Relaxed structures from a DFT study of a free-standing (011) film of 6 cation layers cut from polar orthorhombic (Pca21) Hf0.5Zr0.5O2; polar axis c, Hf and Zr in alternate planes, bare

They can include metastable forms, forms that only their symmetry keeps from distorting, and reference structures, such as a clean host or a free molecule. Many lattices were held, and may come from another functional. Learned potentials proposed many of the starting structures, and made any amorphous part.

A film (6 Hf, 24 O and 6 Zr atoms), relaxed in r2SCAN+rVV10:
36
Lattice="5.2481 0 0 0.0182 7.1418 0 0 0 24.2" pbc="T T F"
O 2.984 6.762 6.999
O 1.241 3.269 7.503
Zr 2.574 4.944 7.705
O 0.607 0.206 7.755
O 3.731 3.174 7.794
Hf 2.266 1.36 7.857
Hf 5.215 3.513 9.152
O 3.889 5.287 9.243
O 1.275 5.181 9.289
O 3.422 0.985 9.488
O 0.954 1.751 9.647
Zr 5.24 6.972 9.57
O 3.935 3.331 10.887
Hf 2.712 5.169 11.171
Zr 2.419 1.823 11.262
O 1.291 3.621 11.256
O 1.572 6.922 11.303
O 4.321 6.393 11.452
O 3.791 1.529 12.778
Zr 5.038 3.467 12.837
O 1.176 1.756 12.979
Hf 0.128 7.084 13.044
O 3.251 4.566 13.065
O 0.724 5.15 13.477
O 3.989 6.83 14.508
Hf 2.78 1.572 14.749
O 4.502 2.831 14.792
O 1.298 0.06 14.859
Zr 2.484 5.312 15.066
O 1.838 3.305 15.27
Hf 0.17 3.498 16.423
Zr 5.072 7.06 16.414
O 3.271 0.874 16.516
O 3.926 5.008 16.454
O 1.134 5.347 16.672
O 0.421 1.69 17.201

A film (6 Hf, 24 O and 6 Zr atoms), relaxed in r2SCAN+rVV10:
36
Lattice="5.2481 0 0 0.0182 7.1418 0 0 0 23.3" pbc="T T F"
O 2.064 1.541 6.979
O 4.865 1.548 7.038
O 2.055 5.162 6.984
O 4.869 5.157 7.049
Zr 0.914 3.34 7.374
Hf 0.924 6.934 7.398
Hf 3.48 1.557 8.507
Zr 3.479 5.144 8.503
O 2.363 3.335 8.765
O 2.349 6.941 8.813
O 4.879 3.331 8.936
O 4.871 6.94 8.938
O 3.789 1.588 10.652
O 3.821 5.114 10.66
O 1.048 1.58 10.802
O 1.092 5.117 10.776
Hf 0.016 3.36 11.037
Zr 0.044 6.911 11.038
Zr 2.537 1.572 12.261
Hf 2.565 5.123 12.262
O 1.489 3.367 12.522
O 1.533 6.904 12.497
O 4.009 3.37 12.639
O 4.04 6.896 12.647
O 2.957 1.544 14.361
O 2.948 5.153 14.364
O 0.23 1.543 14.486
O 0.216 5.149 14.533
Zr 4.348 3.34 14.797
Hf 4.347 6.927 14.793
Hf 1.654 1.55 15.901
Zr 1.663 5.144 15.924
O 2.956 3.327 16.249
O 0.522 3.322 16.316
O 0.513 6.943 16.321
O 2.961 6.937 16.261
